Relaxed structures from a DFT study of one Y atom on free-standing monolayer 1H-MoS2 with two neighbouring S vacancies in the upper face

They can include metastable forms and reference structures, such as a clean host or a free molecule. Learned potentials proposed many of the starting structures, and made any amorphous part.

A slab (Mo27S52Y, net moment 1 μB), relaxed in r2SCAN+rVV10:
80
Lattice="14.2758 8.2421 0 -14.2758 8.2421 0 0 0 17" pbc="T T F"
S -0.807 1.427 6.593
S 0.78 15.12 6.56
S 2.389 1.492 6.677
S -10.265 6.874 6.72
S 11.876 6.874 6.699
S -0.871 12.34 6.723
S 2.437 12.328 6.707
S -5.554 4.138 6.845
S -2.406 4.142 6.769
S 0.804 4.168 6.754
S -0.806 6.91 6.827
S 0.785 9.627 6.827
S 10.31 9.645 6.789
S 5.583 12.361 6.817
S 3.978 4.142 6.876
S 7.131 4.144 6.902
S -7.142 6.907 6.858
S -3.984 6.9 6.86
S 2.391 6.889 6.855
S 5.564 6.878 6.896
S 8.735 6.891 6.875
S -5.572 9.647 6.892
S -2.405 9.637 6.855
S 3.977 9.611 6.851
S 7.151 9.619 6.864
S -8.737 9.658 6.872
S -3.99 12.385 6.86
Mo 13.523 7.846 8.095
Mo -11.972 7.857 8.105
Mo 0.78 13.289 8.134
Mo 0.735 2.255 8.194
Mo -2.312 2.275 8.258
Mo -0.802 5.031 8.329
Mo -2.344 13.343 8.334
Mo 3.943 13.298 8.296
Mo 3.904 2.288 8.399
Mo -3.961 5.044 8.387
Mo 2.362 5.04 8.389
Mo -7.144 5.06 8.397
Mo 8.737 5.069 8.439
Mo -8.768 7.811 8.384
Mo -5.564 7.805 8.432
Mo -2.385 7.805 8.408
Mo 0.787 7.801 8.393
Mo 3.963 7.801 8.43
Mo 7.16 7.808 8.44
Mo 10.391 7.827 8.364
Mo -3.965 10.565 8.429
Mo -0.793 10.571 8.373
Mo 2.369 10.562 8.363
Mo 5.557 10.551 8.402
Mo 8.751 10.551 8.399
Mo 5.544 5.05 8.456
Mo -7.16 10.553 8.453
S 0.727 4.011 9.847
S -10.51 6.907 9.828
S 2.306 12.492 9.849
S 2.098 1.232 9.864
S -2.324 4.051 9.877
S -0.794 6.845 9.929
S 10.446 9.644 9.896
S 0.789 9.653 9.93
S 5.505 12.412 9.915
S -0.714 12.512 9.864
S -2.114 15.258 9.868
S -5.544 4.14 9.952
S 3.911 4.108 9.974
S 7.143 4.147 10.007
S -7.188 6.888 9.958
S -3.959 6.867 9.965
S 2.353 6.867 9.962
S 5.555 6.898 9.997
S 8.808 6.924 9.964
S -8.795 9.615 9.97
S -5.553 9.638 9.995
S -2.357 9.653 9.96
S 3.946 9.663 9.953
S 7.161 9.654 9.972
S -3.901 12.433 9.953
Y 0.939 15.043 10.44

A slab (Mo27S52Y, net moment 1 μB), relaxed in r2SCAN+rVV10:
80
Lattice="14.2758 8.2421 0 -14.2758 8.2421 0 0 0 17" pbc="T T F"
Y 0.764 0.44 6.109
S 2.57 1.485 7.482
S -0.934 1.435 7.585
S -2.443 4.189 7.647
S 0.796 4.173 7.605
S -10.265 6.846 7.605
S 11.907 6.874 7.629
S 2.406 12.274 7.647
S 0.775 14.957 7.585
S -5.577 4.128 7.741
S 4.017 4.17 7.73
S -7.126 6.876 7.738
S -0.812 6.895 7.722
S 2.392 6.877 7.739
S -8.657 9.637 7.73
S 0.786 9.591 7.741
S 10.224 9.622 7.668
S -0.831 12.285 7.668
S 5.565 12.334 7.722
S 7.161 4.135 7.782
S -3.991 6.896 7.754
S 5.571 6.871 7.781
S 8.729 6.87 7.761
S -5.54 9.632 7.781
S -2.398 9.61 7.761
S 3.976 9.581 7.754
S 7.123 9.603 7.761
S -3.962 12.367 7.761
Mo 0.855 2.185 8.983
Mo -11.958 7.892 8.983
Mo -2.44 2.313 9.124
Mo 13.536 7.815 9.063
Mo 0.782 13.215 9.124
Mo 3.973 2.294 9.228
Mo -0.82 5.013 9.208
Mo 2.369 5.011 9.243
Mo -8.752 7.789 9.242
Mo -2.326 13.313 9.25
Mo 3.93 13.268 9.207
Mo -7.158 5.042 9.292
Mo -3.982 5.046 9.28
Mo 5.565 5.041 9.329
Mo 8.751 5.053 9.329
Mo -5.565 7.792 9.324
Mo -2.389 7.782 9.309
Mo 0.787 7.765 9.292
Mo 3.966 7.769 9.324
Mo 7.156 7.79 9.332
Mo 10.366 7.813 9.25
Mo -7.128 10.541 9.329
Mo -3.952 10.545 9.332
Mo -0.797 10.524 9.293
Mo 2.379 10.514 9.28
Mo 5.544 10.525 9.309
Mo 8.715 10.533 9.292
S 2.185 1.263 10.707
S 0.734 3.931 10.669
S -10.506 6.914 10.668
S -2.352 4.049 10.774
S -5.561 4.127 10.847
S 3.924 4.083 10.832
S -0.795 6.806 10.822
S 2.355 6.811 10.846
S -7.2 6.876 10.846
S 12.126 7.002 10.755
S -8.779 9.599 10.831
S 0.793 9.606 10.847
S 10.405 9.629 10.801
S -0.735 12.439 10.802
S 2.331 12.423 10.774
S 5.496 12.394 10.822
S 7.154 4.131 10.891
S -3.972 6.854 10.867
S 5.56 6.869 10.89
S 8.804 6.903 10.857
S -5.548 9.623 10.89
S -2.363 9.617 10.876
S 3.95 9.618 10.867
S 7.147 9.63 10.876
S -3.896 12.415 10.857

A slab (Mo27S52Y, net moment 1 μB), relaxed in r2SCAN+rVV10:
80
Lattice="14.2758 8.2421 0 -14.2758 8.2421 0 0 0 17" pbc="T T F"
Y 13.495 7.792 6.039
S 2.483 1.433 7.604
S -0.809 1.48 7.644
S 0.873 15.046 7.647
S -2.415 4.17 7.728
S 0.825 4.164 7.718
S 11.855 6.844 7.712
S -10.258 6.876 7.718
S 10.239 9.623 7.724
S -0.823 12.299 7.725
S 2.403 12.309 7.728
S -5.572 4.131 7.81
S 3.998 4.142 7.817
S -7.125 6.876 7.821
S -3.98 6.883 7.827
S -0.799 6.877 7.802
S 2.391 6.877 7.821
S 8.697 6.864 7.823
S -8.69 9.634 7.817
S -2.397 9.599 7.827
S 0.791 9.594 7.811
S 3.97 9.597 7.827
S 7.113 9.61 7.826
S -3.983 12.343 7.823
S 5.556 12.355 7.802
S 7.145 4.126 7.854
S 5.551 6.866 7.852
S -5.554 9.617 7.853
Mo 0.863 2.206 9.126
Mo 13.548 7.827 9.146
Mo -11.935 7.886 9.127
Mo -2.415 2.276 9.193
Mo 0.764 13.255 9.193
Mo 3.948 2.28 9.327
Mo -0.799 5.002 9.303
Mo 2.38 5.024 9.342
Mo -8.736 7.792 9.343
Mo 10.33 7.816 9.31
Mo -2.341 13.282 9.311
Mo 3.932 13.292 9.303
Mo -7.151 5.042 9.37
Mo -3.969 5.031 9.35
Mo 5.555 5.036 9.405
Mo 8.743 5.048 9.395
Mo -5.556 7.782 9.399
Mo -2.38 7.773 9.38
Mo 0.79 7.771 9.37
Mo 3.96 7.782 9.399
Mo 7.141 7.791 9.395
Mo -7.137 10.536 9.405
Mo -3.959 10.532 9.395
Mo -0.795 10.53 9.351
Mo 2.372 10.532 9.35
Mo 5.541 10.537 9.379
Mo 8.722 10.532 9.35
S 2.203 1.273 10.843
S -2.342 4.019 10.841
S 0.757 3.957 10.792
S -10.47 6.919 10.792
S 12.101 6.988 10.803
S 2.31 12.446 10.842
S -5.549 4.115 10.915
S 3.93 4.086 10.921
S -3.958 6.841 10.939
S -0.789 6.809 10.904
S 2.359 6.835 10.933
S -7.178 6.868 10.933
S 8.786 6.903 10.923
S -8.773 9.603 10.921
S -2.358 9.616 10.937
S 0.789 9.621 10.915
S 3.945 9.637 10.938
S 7.149 9.635 10.937
S 10.404 9.618 10.867
S -3.905 12.401 10.924
S -0.744 12.444 10.867
S 5.502 12.397 10.903
S 7.151 4.129 10.961
S 5.553 6.874 10.96
S -5.547 9.615 10.96

A slab (Mo27S52Y, net moment 1 μB), relaxed in r2SCAN+rVV10:
80
Lattice="14.2758 8.2421 0 -14.2758 8.2421 0 0 0 17" pbc="T T F"
Y 11.951 8.671 6.118
S -0.661 1.502 7.516
S -11.777 9.669 7.544
S 0.793 15.094 7.502
S -2.392 4.212 7.59
S 0.857 4.175 7.638
S -10.297 6.883 7.631
S 10.17 9.662 7.566
S 2.368 12.339 7.647
S -2.364 14.939 7.577
S 3.998 4.136 7.745
S -5.593 4.16 7.693
S 8.694 6.832 7.698
S -7.147 6.886 7.729
S -3.983 6.895 7.73
S -0.785 6.899 7.713
S 2.397 6.884 7.742
S -8.699 9.632 7.741
S 0.79 9.602 7.735
S 3.949 9.61 7.739
S 7.077 9.609 7.713
S -3.984 12.305 7.736
S -0.799 12.283 7.656
S 5.535 12.364 7.704
S 5.544 6.862 7.76
S -5.561 9.608 7.771
S -2.391 9.601 7.75
S -7.14 12.349 7.768
Mo -2.387 2.302 9.012
Mo 13.501 7.819 8.989
Mo -11.981 7.866 9.043
Mo 0.884 2.221 9.058
Mo 0.753 13.313 9.116
Mo -3.967 5.027 9.23
Mo -0.789 5.015 9.195
Mo 10.355 7.776 9.154
Mo 8.694 10.546 9.218
Mo -2.343 13.241 9.231
Mo 3.917 13.299 9.212
Mo -7.164 5.046 9.267
Mo 2.39 5.035 9.27
Mo 5.559 5.036 9.321
Mo -8.756 7.79 9.259
Mo -5.566 7.773 9.31
Mo -2.379 7.771 9.293
Mo 0.798 7.779 9.293
Mo 3.964 7.793 9.313
Mo 7.151 7.79 9.281
Mo -10.322 10.518 9.262
Mo -7.14 10.525 9.327
Mo -3.965 10.514 9.318
Mo -0.789 10.525 9.284
Mo 2.361 10.55 9.271
Mo 5.531 10.543 9.28
Mo -5.533 13.275 9.293
S -2.333 3.999 10.704
S 0.758 3.979 10.715
S -10.495 6.917 10.704
S 10.428 9.614 10.672
S -2.176 15.214 10.677
S -5.549 4.107 10.798
S 3.939 4.093 10.849
S -3.96 6.82 10.837
S -0.787 6.805 10.813
S -7.191 6.858 10.841
S 8.814 6.906 10.792
S -12.07 9.509 10.77
S -8.771 9.592 10.849
S 0.796 9.625 10.845
S 7.158 9.638 10.823
S -3.917 12.385 10.842
S -0.739 12.447 10.792
S 5.495 12.4 10.807
S 2.299 12.47 10.756
S 2.371 6.849 10.857
S 5.571 6.885 10.863
S -5.554 9.597 10.882
S -2.362 9.604 10.862
S 3.946 9.651 10.85
S -7.119 12.37 10.874

A slab (Mo27S52Y, net moment 1 μB), relaxed in r2SCAN+rVV10:
80
Lattice="14.2758 8.2421 0 -14.2758 8.2421 0 0 0 17" pbc="T T F"
Y 0.768 0.442 6.094
S -0.955 1.462 7.54
S 0.79 14.925 7.54
S 2.461 1.42 7.574
S -2.452 4.215 7.642
S 0.797 4.213 7.6
S -10.228 6.825 7.6
S 11.882 6.859 7.596
S 2.425 12.251 7.643
S -0.812 6.929 7.726
S 10.243 9.639 7.674
S -0.806 12.292 7.674
S 5.595 12.315 7.726
S -5.567 4.13 7.75
S 3.988 4.129 7.767
S 7.144 4.123 7.803
S 5.567 6.85 7.799
S -7.124 6.879 7.763
S -3.994 6.912 7.767
S 2.396 6.874 7.762
S 8.727 6.865 7.762
S -8.706 9.63 7.767
S -5.559 9.637 7.799
S -2.402 9.627 7.768
S 0.793 9.597 7.75
S 3.99 9.569 7.767
S 7.137 9.59 7.767
S -3.966 12.366 7.762
Mo 13.54 7.816 8.966
Mo -2.389 2.367 9.123
Mo 0.656 2.352 9.053
Mo -11.91 7.633 9.053
Mo 0.856 13.23 9.123
Mo -0.815 5.048 9.208
Mo 10.379 7.812 9.236
Mo -2.32 13.323 9.236
Mo 3.965 13.253 9.209
Mo 3.924 2.265 9.272
Mo -7.143 5.035 9.305
Mo 2.352 5.013 9.276
Mo -3.977 5.058 9.29
Mo 8.751 5.051 9.335
Mo -8.757 7.771 9.276
Mo -5.565 7.799 9.342
Mo -2.391 7.802 9.318
Mo 0.79 7.779 9.305
Mo 3.972 7.764 9.342
Mo 7.162 7.778 9.34
Mo -0.788 10.532 9.296
Mo 2.393 10.509 9.29
Mo 5.562 10.511 9.318
Mo 8.728 10.534 9.296
Mo -3.958 10.554 9.341
Mo 5.547 5.023 9.352
Mo -7.151 10.533 9.352
S 2.065 1.191 10.614
S 0.695 4.009 10.75
S 12.161 7.02 10.714
S -2.336 4.077 10.786
S -10.455 6.838 10.75
S -0.8 6.833 10.832
S 10.439 9.64 10.78
S 2.364 12.421 10.786
S 5.519 12.373 10.833
S -0.707 12.461 10.78
S -5.547 4.122 10.859
S 3.901 4.062 10.86
S 7.152 4.128 10.904
S 2.355 6.825 10.866
S -7.187 6.868 10.866
S -3.966 6.866 10.881
S 5.565 6.857 10.905
S 8.823 6.905 10.856
S -8.807 9.588 10.86
S -5.554 9.631 10.906
S -2.362 9.638 10.884
S 0.797 9.618 10.859
S 3.964 9.615 10.88
S 7.166 9.619 10.883
S -3.884 12.429 10.856

A slab (Mo27S52Y, net moment 1 μB), relaxed in r2SCAN+rVV10:
80
Lattice="14.2758 8.2421 0 -14.2758 8.2421 0 0 0 17" pbc="T T F"
S 2.439 1.409 6.493
S -0.804 1.385 6.553
S 3.994 4.234 6.607
S 11.891 6.865 6.597
S -8.612 9.584 6.606
S 0.796 15.096 6.554
S -2.365 4.141 6.706
S 0.812 4.125 6.658
S 7.174 4.143 6.691
S -10.299 6.884 6.659
S -7.109 6.863 6.736
S 2.389 6.897 6.736
S 5.575 6.914 6.727
S 8.732 6.894 6.704
S -5.502 9.613 6.727
S 10.306 9.654 6.669
S -0.765 12.34 6.667
S -3.94 12.358 6.703
S 2.405 12.365 6.705
S -5.537 4.142 6.761
S -0.771 6.848 6.767
S -3.937 6.869 6.763
S -2.344 9.599 6.751
S 0.819 9.619 6.76
S 3.981 9.641 6.764
S 7.142 9.656 6.752
S 5.545 12.393 6.768
Mo 4.043 2.334 8.032
Mo 0.843 2.136 8.055
Mo 13.555 7.829 8.06
Mo -12.007 7.906 8.055
Mo -2.345 2.268 8.18
Mo 2.404 5.014 8.224
Mo 5.583 5.051 8.243
Mo -8.732 7.819 8.224
Mo 10.359 7.812 8.216
Mo -7.11 10.552 8.242
Mo -2.332 13.308 8.216
Mo 0.792 13.316 8.178
Mo -3.935 5.032 8.312
Mo -0.759 4.977 8.287
Mo -7.133 5.057 8.313
Mo 8.758 5.057 8.253
Mo -5.536 7.794 8.302
Mo -2.35 7.776 8.322
Mo 0.813 7.779 8.312
Mo 3.982 7.794 8.302
Mo 7.165 7.808 8.287
Mo -3.932 10.543 8.286
Mo 8.754 10.544 8.295
Mo -0.769 10.551 8.294
Mo 2.39 10.561 8.311
Mo 5.559 10.562 8.323
Mo 3.93 13.339 8.288
S 12.044 6.954 9.698
S 0.676 0.392 9.846
S 0.868 3.872 9.753
S -2.314 4.026 9.815
S 3.964 4.053 9.753
S 7.17 4.14 9.799
S 2.397 6.82 9.832
S -7.172 6.909 9.832
S 5.582 6.863 9.832
S 8.793 6.893 9.804
S -10.49 7.061 9.754
S -5.542 9.646 9.832
S 10.414 9.604 9.791
S -8.782 9.65 9.753
S -3.91 12.41 9.804
S -0.752 12.458 9.79
S 2.329 12.467 9.815
S -5.533 4.126 9.862
S -0.759 6.814 9.858
S -3.949 6.868 9.869
S -2.352 9.635 9.857
S 0.806 9.63 9.86
S 3.973 9.631 9.87
S 7.168 9.63 9.858
S 5.522 12.421 9.859
Y -11.464 9.859 10.507

A slab (Mo27S52Y, net moment 1 μB), relaxed in r2SCAN+rVV10:
80
Lattice="14.2758 8.2421 0 -14.2758 8.2421 0 0 0 17" pbc="T T F"
S -11.371 9.291 6.649
S 0.769 4.588 6.805
S 0.82 14.982 6.92
S 4.096 4.213 6.994
S -10.162 6.738 7.029
S -8.462 9.571 7.031
S -2.45 4.275 7.071
S 2.453 6.997 7.129
S 10.147 9.56 7.072
S -0.795 12.305 7.118
S 2.428 12.297 7.09
S -2.335 15.096 7.14
S -5.559 4.146 7.211
S -7.056 6.856 7.187
S -3.963 6.911 7.227
S 5.615 6.921 7.175
S 8.777 6.874 7.22
S -0.824 6.989 7.182
S -5.448 9.621 7.211
S -2.358 9.634 7.225
S 0.813 9.633 7.19
S 3.999 9.639 7.194
S 7.102 9.612 7.198
S 5.605 12.336 7.186
S -7.043 12.385 7.17
S -3.926 12.361 7.204
S -0.952 1.341 7.458
Y 1.26 2.39 7.916
Mo -11.904 7.665 8.394
Mo -10.088 10.545 8.411
Mo -2.684 2.438 8.561
Mo -0.812 5.108 8.644
Mo 2.469 5.101 8.557
Mo 0.823 13.262 8.555
Mo -0.586 15.84 8.635
Mo 5.601 5.056 8.675
Mo -8.688 7.783 8.656
Mo 0.824 7.805 8.729
Mo 4.012 7.818 8.742
Mo 10.387 7.812 8.736
Mo -7.052 10.534 8.715
Mo 2.402 10.542 8.735
Mo 8.666 10.526 8.742
Mo -2.321 13.295 8.719
Mo 3.98 13.266 8.673
Mo -7.13 5.051 8.762
Mo -3.963 5.077 8.763
Mo -5.526 7.807 8.785
Mo -2.372 7.822 8.79
Mo 7.173 7.797 8.764
Mo -0.757 10.545 8.756
Mo 5.556 10.539 8.773
Mo -3.912 10.555 8.792
Mo -5.494 13.289 8.76
Mo -0.632 2.162 9.928
S 3.961 4.018 10.098
S 0.81 4.055 10.093
S -10.428 6.938 10.117
S -13.195 8.805 10.117
S 2.422 6.823 10.24
S -8.758 9.63 10.166
S -0.691 12.455 10.242
S 2.349 12.456 10.222
S -5.557 4.126 10.308
S -2.292 4.094 10.307
S 7.155 4.131 10.272
S 5.58 6.844 10.29
S -7.171 6.899 10.299
S -3.957 6.883 10.349
S -0.757 6.862 10.278
S 8.802 6.887 10.301
S -5.526 9.646 10.335
S 0.832 9.621 10.306
S 3.967 9.631 10.321
S 7.129 9.615 10.337
S 10.307 9.639 10.27
S -3.892 12.41 10.322
S 5.526 12.401 10.3
S -2.171 15.158 10.266
S -2.327 9.651 10.351

A slab (Mo27S52Y, net moment 1 μB), relaxed in r2SCAN+rVV10:
80
Lattice="14.2758 8.2421 0 -14.2758 8.2421 0 0 0 17" pbc="T T F"
Y 0.812 2.251 6.044
S -0.924 1.358 7.637
S 0.812 4.207 7.641
S -11.728 9.6 7.637
S 0.812 15.076 7.565
S -2.422 4.197 7.722
S 4.046 4.197 7.722
S -10.244 6.841 7.712
S -8.62 9.625 7.744
S 10.243 9.625 7.744
S -0.792 12.339 7.748
S 2.416 12.34 7.748
S -2.408 15.083 7.711
S -5.56 4.144 7.831
S -7.115 6.882 7.831
S -3.967 6.909 7.835
S -0.79 6.906 7.807
S 2.414 6.906 7.807
S 5.591 6.909 7.835
S 8.739 6.882 7.831
S -5.514 9.633 7.844
S -2.368 9.629 7.838
S 0.812 9.621 7.824
S 3.991 9.629 7.838
S 7.138 9.633 7.844
S -7.092 12.387 7.831
S -3.953 12.366 7.829
S 5.577 12.366 7.829
Mo 0.812 2.042 9.109
Mo -11.992 7.828 9.11
Mo -0.661 16.07 9.109
Mo -2.413 2.34 9.204
Mo 4.037 2.34 9.204
Mo 0.812 13.314 9.215
Mo -0.805 5.01 9.29
Mo 2.429 5.01 9.29
Mo -8.745 7.816 9.33
Mo 10.368 7.816 9.33
Mo -2.33 13.307 9.328
Mo 3.953 13.307 9.328
Mo -7.135 5.058 9.389
Mo -3.954 5.059 9.362
Mo 5.578 5.059 9.362
Mo 8.759 5.058 9.389
Mo -5.545 7.806 9.401
Mo -2.362 7.796 9.387
Mo 0.812 7.776 9.367
Mo 3.986 7.796 9.387
Mo 7.168 7.806 9.401
Mo -7.115 10.546 9.375
Mo 8.739 10.546 9.375
Mo -3.939 10.552 9.403
Mo -0.768 10.553 9.369
Mo 2.392 10.553 9.369
Mo 5.563 10.552 9.403
S 0.812 3.865 10.703
S -10.481 6.978 10.788
S -2.171 15.22 10.788
S -5.53 4.139 10.933
S -2.321 4.067 10.862
S 3.945 4.067 10.862
S 7.154 4.139 10.933
S -0.765 6.807 10.901
S 2.389 6.807 10.901
S -7.18 6.905 10.927
S -3.947 6.873 10.945
S 5.571 6.873 10.945
S 8.803 6.905 10.927
S -13.464 8.66 10.856
S -8.799 9.638 10.872
S -2.34 9.636 10.947
S 0.812 9.622 10.924
S 3.964 9.636 10.948
S 10.423 9.637 10.872
S -3.899 12.413 10.931
S 5.523 12.413 10.931
S -0.716 12.464 10.865
S 2.34 12.464 10.865
S -5.544 9.64 10.956
S 7.167 9.64 10.956

A slab (Mo27S52Y, net moment 1 μB), relaxed in r2SCAN+rVV10:
80
Lattice="14.2758 8.2421 0 -14.2758 8.2421 0 0 0 17" pbc="T T F"
Y -13.468 8.707 6.104
S -0.929 1.479 7.555
S 2.546 1.47 7.562
S 0.811 4.185 7.626
S -10.247 6.853 7.627
S 11.879 6.858 7.633
S 0.815 14.941 7.559
S -2.413 4.223 7.67
S 4.034 4.212 7.677
S -8.611 9.63 7.678
S 10.229 9.628 7.672
S -0.823 12.287 7.673
S 2.45 12.284 7.67
S -5.554 4.145 7.769
S 7.177 4.144 7.772
S -7.106 6.881 7.764
S -3.963 6.903 7.781
S -0.782 6.893 7.763
S 2.406 6.89 7.764
S 5.585 6.898 7.782
S 8.73 6.88 7.763
S -5.509 9.631 7.783
S -2.373 9.605 7.782
S 0.812 9.602 7.769
S 3.997 9.601 7.781
S 7.131 9.628 7.781
S -3.953 12.363 7.764
S 5.578 12.361 7.763
Mo 0.806 2.147 9.006
Mo -12.016 7.869 9.007
Mo 13.657 7.886 9.004
Mo -2.43 2.346 9.133
Mo 4.045 2.336 9.144
Mo 0.817 13.206 9.134
Mo -0.776 5.007 9.249
Mo 3.948 13.309 9.249
Mo 2.399 5.006 9.252
Mo -7.136 5.058 9.322
Mo -3.954 5.058 9.31
Mo 5.576 5.054 9.313
Mo 8.76 5.058 9.323
Mo -8.742 7.817 9.252
Mo -5.543 7.804 9.341
Mo -2.364 7.784 9.34
Mo 0.812 7.776 9.322
Mo 3.987 7.782 9.34
Mo 7.167 7.802 9.34
Mo 10.366 7.819 9.251
Mo -7.111 10.545 9.314
Mo -3.936 10.548 9.341
Mo -0.778 10.533 9.311
Mo 2.404 10.531 9.31
Mo 5.56 10.546 9.34
Mo 8.733 10.544 9.311
Mo -2.322 13.31 9.251
S 0.81 3.89 10.691
S -10.503 6.999 10.691
S 12.133 7.006 10.683
S 0.814 0.473 10.761
S -2.322 4.061 10.804
S 3.943 4.059 10.808
S -8.79 9.628 10.808
S 10.415 9.631 10.803
S -0.729 12.446 10.804
S 2.357 12.443 10.804
S -5.538 4.135 10.872
S 7.162 4.136 10.875
S -0.763 6.81 10.857
S 2.386 6.809 10.858
S -7.186 6.904 10.859
S -3.955 6.868 10.895
S 5.578 6.867 10.895
S 8.811 6.905 10.858
S -5.54 9.64 10.896
S -2.347 9.628 10.895
S 0.813 9.621 10.872
S 3.971 9.625 10.894
S 7.165 9.639 10.894
S -3.891 12.421 10.859
S 5.516 12.419 10.857

A slab (Mo27S52Y, net moment 1 μB), relaxed in r2SCAN+rVV10:
80
Lattice="14.2758 8.2421 0 -14.2758 8.2421 0 0 0 17" pbc="T T F"
Y 13.528 7.817 6.026
S -0.851 1.535 7.591
S 11.879 6.867 7.634
S 0.898 14.989 7.589
S -2.421 4.234 7.722
S 0.842 4.219 7.714
S -10.207 6.872 7.714
S 10.249 9.67 7.724
S -0.783 12.294 7.724
S 2.45 12.281 7.721
S 2.387 1.385 7.772
S -5.554 4.167 7.828
S 4.005 4.174 7.796
S -3.966 6.926 7.846
S -0.777 6.921 7.819
S 8.738 6.893 7.823
S -8.664 9.634 7.796
S -2.373 9.623 7.838
S 0.826 9.601 7.828
S 4.009 9.597 7.847
S 7.142 9.628 7.839
S -3.943 12.373 7.822
S 5.6 12.361 7.819
S 7.172 4.147 7.866
S -7.11 6.905 7.856
S 2.419 6.885 7.856
S 5.583 6.883 7.864
S -5.529 9.646 7.864
Mo 13.855 8.005 9.134
Mo 0.639 2.321 9.187
Mo -2.388 2.371 9.172
Mo -11.952 7.643 9.187
Mo 0.854 13.241 9.172
Mo 3.996 2.314 9.266
Mo -0.777 5.043 9.31
Mo 10.376 7.875 9.293
Mo -2.274 13.301 9.293
Mo 3.973 13.3 9.31
Mo 2.388 5.022 9.373
Mo -7.125 5.064 9.393
Mo -3.951 5.077 9.368
Mo 5.571 5.052 9.408
Mo 8.787 5.08 9.393
Mo -8.739 7.81 9.373
Mo -5.536 7.82 9.421
Mo -2.362 7.807 9.4
Mo 0.817 7.792 9.393
Mo 3.998 7.791 9.422
Mo 7.18 7.806 9.404
Mo -0.76 10.541 9.36
Mo 2.415 10.535 9.368
Mo 5.574 10.545 9.4
Mo -7.121 10.55 9.408
Mo -3.931 10.567 9.404
Mo 8.743 10.566 9.361
S 12.227 7.066 10.675
S 1.064 0.62 10.827
S 10.451 9.668 10.848
S -0.684 12.469 10.847
S 0.752 4.014 10.859
S -5.524 4.143 10.936
S -2.316 4.068 10.857
S 3.939 4.058 10.917
S -0.772 6.841 10.922
S -10.43 6.897 10.859
S 8.851 6.939 10.917
S -8.798 9.634 10.917
S 0.82 9.639 10.936
S -3.847 12.447 10.916
S 5.532 12.406 10.922
S 2.359 12.455 10.857
S 7.182 4.153 10.955
S 2.39 6.846 10.951
S -7.158 6.9 10.951
S -3.94 6.88 10.962
S 5.594 6.878 10.974
S 3.982 9.643 10.962
S 7.186 9.645 10.952
S -5.528 9.658 10.974
S -2.336 9.653 10.951

A slab (Mo27S52Y, net moment 1 μB), relaxed in r2SCAN+rVV10:
80
Lattice="14.2758 8.2421 0 -14.2758 8.2421 0 0 0 17" pbc="T T F"
S -1.058 1.263 6.7
S 0.806 4.524 6.824
S -11.491 9.382 6.764
S 0.818 15.049 6.924
S -2.383 4.238 7.029
S 4.062 4.197 7.01
S -10.204 6.785 7.024
S -8.513 9.581 7.02
S 10.206 9.562 7.028
S -2.396 15.059 7.017
S -5.534 4.134 7.138
S -7.065 6.859 7.141
S 8.734 6.853 7.139
S -0.784 6.986 7.141
S 2.455 6.965 7.132
S -0.756 12.333 7.085
S 2.42 12.326 7.08
S -7.069 12.376 7.139
S -3.936 6.903 7.165
S 5.6 6.909 7.154
S -5.456 9.623 7.161
S -2.336 9.642 7.183
S 0.835 9.642 7.168
S 4.012 9.639 7.175
S 7.146 9.621 7.165
S 5.604 12.346 7.151
S -3.919 12.358 7.159
Y 0.914 2.275 7.993
Mo -2.413 2.319 8.442
Mo 13.535 7.823 8.41
Mo -10.141 10.542 8.427
Mo -11.904 7.7 8.451
Mo -0.778 5.106 8.599
Mo 2.44 5.064 8.579
Mo -8.693 7.782 8.632
Mo 10.366 7.778 8.63
Mo 0.836 13.303 8.556
Mo -7.105 5.044 8.709
Mo -3.947 5.045 8.683
Mo 5.59 5.048 8.664
Mo -5.513 7.799 8.724
Mo -2.347 7.817 8.737
Mo 0.834 7.811 8.711
Mo 4.018 7.815 8.727
Mo 7.184 7.792 8.72
Mo -7.061 10.527 8.68
Mo 5.587 10.545 8.736
Mo 8.755 10.534 8.684
Mo -3.908 10.552 8.74
Mo -0.741 10.562 8.723
Mo 2.418 10.557 8.717
Mo -5.499 13.289 8.708
Mo -2.297 13.308 8.661
Mo 3.983 13.285 8.653
S 0.794 4.029 10.13
S 3.953 4.014 10.111
S -10.403 6.934 10.132
S -13.334 8.749 10.113
S -8.754 9.628 10.147
S -2.174 15.224 10.127
Mo -0.681 2.172 10.239
S -2.299 4.096 10.2
S 2.424 6.827 10.229
S -7.145 6.89 10.248
S -0.75 6.857 10.25
S 8.812 6.886 10.246
S 10.458 9.615 10.154
S -7.109 12.365 10.238
S -0.69 12.479 10.211
S 2.366 12.467 10.207
S -5.515 4.12 10.252
S 5.594 6.849 10.266
S -3.939 6.861 10.274
S -5.516 9.633 10.283
S -2.321 9.65 10.3
S 0.841 9.637 10.281
S 3.997 9.643 10.292
S 7.198 9.626 10.277
S -3.879 12.418 10.26
S 5.555 12.406 10.258
